Relaxed structures: P213 RuSi(100) on R3m Ga3PO7(11-20)

3 cells of RuSi(100) on 2 of Ga3PO7(11-20), with [011] along [1-102]; the film is strained by −3.1% and −4.5% in the plane and +5.5% along its normal. The learned potential PET-MAD placed the film on the substrate, for up to three pairs of terminations. DFT then relaxed up to 6 Å on each side of the interface, with the rest of the substrate held and the rest of the film rigid, and the same atoms of each slab alone.

The strained slab of P213 RuSi(100) alone (60 Ru and 60 Si atoms), relaxed in r2SCAN+rVV10:
120
Lattice="-2.1013 6.041 0 -8.0555 -6.041 0 0 0 38.4" pbc="T T F"
Ru -7.213 -4.63 7.653
Ru -5.228 -0.603 7.653
Ru -3.243 3.424 7.653
Si -3.531 -2.323 7.757
Si -7.617 -0.309 7.757
Si -1.546 1.704 7.757
Si -6.168 -2.623 8.421
Si -4.183 1.405 8.421
Si -2.198 5.432 8.421
Ru -8.65 -2.324 8.707
Ru -2.579 -0.31 8.707
Ru -6.665 1.703 8.707
Ru -6.742 -0.857 10.024
Ru -0.671 1.157 10.024
Ru -4.757 3.17 10.024
Si -4.395 -0.998 10.052
Si -8.481 1.016 10.052
Si -2.41 3.03 10.052
Si -7.809 -2.762 10.938
Si -1.738 -0.748 10.938
Si -5.824 1.266 10.938
Ru -5.236 -2.984 11.132
Ru -9.322 -0.97 11.132
Ru -3.252 1.043 11.132
Ru -7.223 -4.5 12.423
Ru -5.238 -0.472 12.423
Ru -3.253 3.555 12.423
Si -3.494 -2.342 12.596
Si -7.58 -0.329 12.596
Si -1.509 1.685 12.596
Si -6.168 -2.601 13.368
Si -4.183 1.426 13.368
Si -2.199 5.454 13.368
Ru -8.713 -2.356 13.585
Ru -2.642 -0.342 13.585
Ru -6.728 1.672 13.585
Ru -6.689 -0.848 14.886
Ru -0.618 1.166 14.886
Ru -4.704 3.18 14.886
Si -4.345 -0.995 15.11
Si -8.431 1.019 15.11
Si -2.361 3.033 15.11
Si -7.754 -2.749 15.845
Si -1.683 -0.735 15.845
Si -5.769 1.278 15.845
Ru -5.211 -2.997 16.067
Ru -9.297 -0.984 16.067
Ru -3.227 1.03 16.067
Ru -7.236 -4.5 17.367
Ru -5.251 -0.473 17.367
Ru -3.266 3.555 17.367
Si -3.508 -2.343 17.588
Si -7.594 -0.329 17.588
Si -1.524 1.684 17.588
Si -6.168 -2.601 18.33
Si -4.183 1.426 18.33
Si -2.199 5.454 18.33
Ru -8.713 -2.356 18.547
Ru -2.642 -0.342 18.547
Ru -6.728 1.672 18.547
Ru -6.689 -0.848 19.848
Ru -0.618 1.166 19.848
Ru -4.704 3.18 19.848
Si -4.345 -0.995 20.072
Si -8.431 1.019 20.072
Si -2.361 3.033 20.072
Si -7.754 -2.749 20.807
Si -1.683 -0.735 20.807
Si -5.769 1.278 20.807
Ru -5.211 -2.997 21.03
Ru -9.297 -0.984 21.03
Ru -3.227 1.03 21.03
Ru -7.236 -4.5 22.329
Ru -5.251 -0.473 22.329
Ru -3.266 3.555 22.329
Si -3.508 -2.343 22.55
Si -7.594 -0.329 22.55
Si -1.524 1.684 22.55
Si -6.168 -2.601 23.292
Si -4.183 1.426 23.292
Si -2.199 5.454 23.292
Ru -8.713 -2.356 23.509
Ru -2.642 -0.342 23.509
Ru -6.728 1.672 23.509
Ru -6.689 -0.848 24.81
Ru -0.618 1.166 24.81
Ru -4.704 3.18 24.81
Si -4.345 -0.995 25.034
Si -8.431 1.019 25.034
Si -2.361 3.033 25.034
Si -7.756 -2.751 25.768
Si -1.685 -0.737 25.768
Si -5.771 1.276 25.768
Ru -5.22 -2.996 25.981
Ru -9.306 -0.982 25.981
Ru -3.236 1.031 25.981
Ru -7.216 -4.511 27.287
Ru -5.231 -0.483 27.287
Ru -3.246 3.544 27.287
Si -3.485 -2.353 27.461
Si -7.571 -0.34 27.461
Si -1.501 1.674 27.461
Si -6.154 -2.607 28.313
Si -4.17 1.42 28.313
Si -2.185 5.447 28.313
Ru -8.683 -2.359 28.38
Ru -2.612 -0.345 28.38
Ru -6.699 1.668 28.38
Ru -6.753 -0.763 29.718
Ru -0.682 1.251 29.718
Ru -4.768 3.265 29.718
Si -4.411 -0.993 29.885
Si -8.497 1.021 29.885
Si -2.427 3.034 29.885
Ru -5.347 -3.07 30.707
Si -7.738 -2.779 30.66
Ru -9.433 -1.056 30.707
Si -1.667 -0.765 30.66
Ru -3.362 0.957 30.707
Si -5.754 1.249 30.66

The interface (30 Ga, 70 O, 10 P, 60 Ru and 60 Si atoms), relaxed in r2SCAN+rVV10:
230
Lattice="-2.1013 6.041 0 -8.0555 -6.041 0 0 0 57.6" pbc="T T F"
O -9.192 -0.883 6.932
O -4.114 -0.883 6.932
O -6.218 -3.358 7.277
Ga -4.708 -2.436 7.338
O -3.241 2.683 7.277
Ga -1.731 3.604 7.338
O -8.33 -2.74 8.526
O -5.353 3.301 8.526
P -7.002 -3.528 8.627
Ga -8.475 -0.499 8.628
Ga -3.397 -0.499 8.628
P -4.025 2.513 8.627
O -6.841 0.133 8.653
O -1.763 0.133 8.653
O -7.435 -4.962 8.754
O -4.458 1.079 8.754
O -6.146 -3.065 9.769
O -3.169 2.976 9.769
O -9.595 -0.989 10.119
O -4.516 -0.989 10.119
Ga -5.859 0.363 10.143
Ga -0.781 0.363 10.143
O -8.673 -4.024 11.077
Ga -4.802 -2.57 11.054
O -5.696 2.017 11.077
Ga -1.825 3.471 11.054
O -7.01 -0.51 11.349
O -1.932 -0.51 11.349
Ga -7.51 -3.8 12.579
O -5.889 -2.884 12.579
O -8.58 -1.952 12.579
O -3.501 -1.952 12.579
P -7.884 -0.54 12.579
P -2.805 -0.54 12.579
O -9.015 0.465 12.579
O -3.936 0.465 12.579
Ga -4.533 2.241 12.579
O -2.912 3.157 12.579
O -7.052 -0.502 13.842
O -1.974 -0.502 13.842
O -8.64 -4.032 14.077
Ga -4.822 -2.622 14.117
O -5.663 2.009 14.077
Ga -1.845 3.419 14.117
O -9.691 -1.011 15.025
O -4.612 -1.011 15.025
Ga -5.872 0.398 14.985
Ga -0.794 0.398 14.985
O -6.001 -3.523 15.26
O -3.024 2.518 15.26
O -7.529 -4.973 16.523
P -6.833 -3.56 16.523
O -7.964 -2.556 16.523
Ga -8.561 -0.78 16.523
Ga -3.482 -0.78 16.523
O -6.94 0.136 16.523
O -1.861 0.136 16.523
O -4.552 1.068 16.523
P -3.856 2.481 16.523
O -4.987 3.486 16.523
O -6.001 -3.523 17.787
O -3.024 2.518 17.787
O -9.691 -1.011 18.022
O -4.612 -1.011 18.022
Ga -5.872 0.398 18.062
Ga -0.794 0.398 18.062
Ga -4.822 -2.622 18.93
Ga -1.845 3.419 18.93
O -8.64 -4.032 18.97
O -5.663 2.009 18.97
O -7.052 -0.502 19.205
O -1.974 -0.502 19.205
Ga -7.51 -3.8 20.469
O -5.889 -2.884 20.469
O -8.58 -1.952 20.469
O -3.501 -1.952 20.469
P -7.884 -0.54 20.469
P -2.805 -0.54 20.469
O -9.015 0.465 20.469
O -3.936 0.465 20.469
Ga -4.533 2.241 20.469
O -2.912 3.157 20.469
O -7.029 -0.521 21.709
O -1.981 -0.521 21.751
O -8.649 -4.003 21.945
Ga -4.837 -2.691 22.006
O -5.675 1.978 21.953
Ga -1.791 3.518 22.002
Ga -0.721 0.415 22.76
O -9.615 -0.891 22.944
O -4.681 -1.122 22.954
Ga -5.987 0.377 22.987
O -6.024 -3.666 23.11
O -2.942 2.829 23.29
O -4.457 1.012 24.092
O -7.985 -2.518 24.214
Ga -3.392 -0.629 24.18
O -1.785 0.283 24.26
P -6.793 -3.429 24.397
P -3.866 2.396 24.383
Ga -8.521 -0.722 24.528
O -6.995 0.203 24.483
O -5.068 3.388 24.472
O -7.457 -4.795 24.811
O -5.847 -2.837 25.494
O -3.169 2.239 25.75
Ga -1.188 1.09 25.867
O -3.676 -0.832 26.039
O -9.467 -1.37 26.053
Ga -4.013 -2.764 26.176
Ru -4.548 1.603 27.432
Si -8.901 -2.196 27.451
Si -2.918 -0.366 27.574
Ru -2.599 5.582 27.588
Ru -6.525 -2.641 27.652
Si -6.954 1.616 27.892
Si -5.432 -0.572 28.439
Si -7.405 -4.654 28.541
Si -3.43 3.491 28.47
Ru -1.886 1.735 28.629
Ru -3.833 -2.308 28.745
Ru -7.915 -0.365 28.778
Ru -5.947 1.153 30.027
Si -5.656 -2.997 30.094
Ru -7.998 -2.875 30.055
Si -9.724 -1.001 30.132
Ru -1.911 -0.829 30.059
Si -3.598 1.024 30.115
Si -0.999 1.258 30.912
Si -7.049 -0.744 30.98
Si -5.065 3.288 30.973
Ru -4.492 -0.97 31.169
Ru -8.565 1.046 31.169
Ru -2.516 3.05 31.151
Ru -6.484 -2.49 32.461
Ru -4.501 1.54 32.455
Ru -2.509 5.573 32.452
Si -8.826 -2.346 32.622
Si -2.746 -0.328 32.623
Si -6.837 1.683 32.64
Si -7.411 -4.618 33.399
Si -5.426 -0.591 33.399
Si -3.441 3.437 33.399
Ru -3.885 -2.359 33.615
Ru -7.971 -0.345 33.615
Ru -1.9 1.668 33.615
Ru -7.931 -2.865 34.917
Ru -1.861 -0.851 34.917
Ru -5.947 1.163 34.917
Si -5.588 -3.012 35.141
Si -9.674 -0.998 35.141
Si -3.603 1.016 35.141
Si -7.011 -0.739 35.876
Si -0.941 1.275 35.876
Si -5.027 3.289 35.876
Ru -4.469 -0.987 36.098
Ru -8.555 1.027 36.098
Ru -2.484 3.04 36.098
Ru -6.494 -2.49 37.398
Ru -4.509 1.538 37.398
Ru -2.524 5.565 37.398
Si -8.837 -2.346 37.619
Si -2.766 -0.332 37.619
Si -6.852 1.681 37.619
Si -7.411 -4.618 38.361
Si -5.426 -0.591 38.361
Si -3.441 3.437 38.361
Ru -3.885 -2.359 38.578
Ru -7.971 -0.345 38.578
Ru -1.9 1.668 38.578
Ru -7.931 -2.865 39.879
Ru -1.861 -0.851 39.879
Ru -5.947 1.163 39.879
Si -5.588 -3.012 40.103
Si -9.674 -0.998 40.103
Si -3.603 1.016 40.103
Si -7.011 -0.739 40.838
Si -0.941 1.275 40.838
Si -5.027 3.289 40.838
Ru -4.469 -0.987 41.061
Ru -8.555 1.027 41.061
Ru -2.484 3.04 41.061
Ru -6.494 -2.49 42.36
Ru -4.509 1.538 42.36
Ru -2.524 5.565 42.36
Si -8.837 -2.346 42.581
Si -2.766 -0.332 42.581
Si -6.852 1.681 42.581
Si -7.411 -4.618 43.323
Si -5.426 -0.591 43.323
Si -3.441 3.437 43.323
Ru -3.885 -2.359 43.54
Ru -7.971 -0.345 43.54
Ru -1.9 1.668 43.54
Ru -7.931 -2.865 44.841
Ru -1.861 -0.851 44.841
Ru -5.947 1.163 44.841
Si -5.588 -3.012 45.065
Si -9.674 -0.998 45.065
Si -3.603 1.016 45.065
Si -7.014 -0.741 45.799
Si -0.943 1.273 45.799
Si -5.029 3.287 45.799
Ru -4.478 -0.986 46.012
Ru -8.564 1.028 46.012
Ru -2.494 3.041 46.012
Ru -6.474 -2.501 47.318
Ru -4.489 1.527 47.318
Ru -2.504 5.554 47.318
Si -8.814 -2.357 47.492
Si -2.743 -0.343 47.492
Si -6.829 1.671 47.492
Si -7.397 -4.624 48.344
Si -5.412 -0.597 48.344
Si -3.428 3.43 48.344
Ru -3.855 -2.362 48.411
Ru -7.941 -0.349 48.411
Ru -1.87 1.665 48.411
Ru -7.996 -2.779 49.749
Ru -1.925 -0.766 49.749
Ru -6.011 1.248 49.749
Si -5.654 -3.01 49.916
Si -9.74 -0.996 49.916
Si -3.669 1.017 49.916
Ru -4.605 -1.06 50.738
Si -6.996 -0.768 50.691
Ru -8.691 0.954 50.738
Si -0.925 1.245 50.691
Ru -2.62 2.967 50.738
Si -5.011 3.259 50.691
